Relaxed crystal structures

PbTe2 (P-3m1), relaxed in optB86b-vdW:
{"group": "P-3m1", "cell": {"a": 4.634, "c": 5.334}, "sites": [["Pb", "1a", 0, 0, 0], ["Te", "2d", "1/3", "2/3", 0.3227]]}

PbTe2 (R-3m), relaxed in optB86b-vdW:
{"group": "R-3m", "cell": {"a": 4.259, "c": 18.869}, "sites": [["Pb", "3a", 0, 0, 0], ["Te", "6c", 0, 0, 0.228]]}

PbSe2 (P-3m1), relaxed in optB86b-vdW:
{"group": "P-3m1", "cell": {"a": 4.246, "c": 5.059}, "sites": [["Pb", "1a", 0, 0, 0], ["Se", "2d", "1/3", "2/3", 0.3262]]}

GeTe2 (R-3m), relaxed in optB86b-vdW:
{"group": "R-3m", "cell": {"a": 3.97, "c": 18.111}, "sites": [["Ge", "3a", 0, 0, 0], ["Te", "6c", 0, 0, 0.2371]]}

SnTe2 (R-3m), relaxed in optB86b-vdW:
{"group": "R-3m", "cell": {"a": 4.191, "c": 18.571}, "sites": [["Sn", "3a", 0, 0, 0], ["Te", "6c", 0, 0, 0.236]]}

SiTe2 (R-3m), relaxed in optB86b-vdW:
{"group": "R-3m", "cell": {"a": 3.778, "c": 20.271}, "sites": [["Si", "3a", 0, 0, 0], ["Te", "6c", 0, 0, 0.252]]}
